Relaxed crystal structures

Ba2ZnAs2 (Ibam), relaxed in PBEsol:
{"group": "Ibam", "cell": {"a": 6.82, "b": 13.339, "c": 6.496}, "sites": [["Ba", "8j", 0.1978, 0.3616, 0], ["Zn", "4a", 0, 0, 0.25], ["As", "8j", 0.2023, 0.1078, 0]]}
